Relaxed structures: ZrSe2 on MoSSe

In the stack, the two sheets are strained by up to about 3% to share a cell.

The stack (Mo4S4Se10Zr3), relaxed in r2SCAN+rVV10:
21
Lattice="6.5279 0 0 -3.264 5.6533 0 0 0 23.8023" pbc="T T F"
S 0 1.884 7.008
S 3.264 1.884 7.008
S -1.632 4.711 7.007
S 1.632 4.711 7.008
Mo -0.001 0 8.522
Mo 3.265 0.001 8.522
Mo -1.633 2.827 8.522
Mo 1.632 2.825 8.522
Se -0.003 1.885 10.209
Se 3.265 1.885 10.21
Se -1.631 4.715 10.202
Se 1.633 4.707 10.206
Se 4.663 0.173 13.66
Se 1.4 2.055 13.658
Se -1.866 3.935 13.664
Zr 0.309 0.17 15.236
Zr 3.574 2.055 15.239
Zr 0.309 3.939 15.237
Se 2.486 0.17 16.812
Se -0.778 2.054 16.813
Se 2.485 3.939 16.812
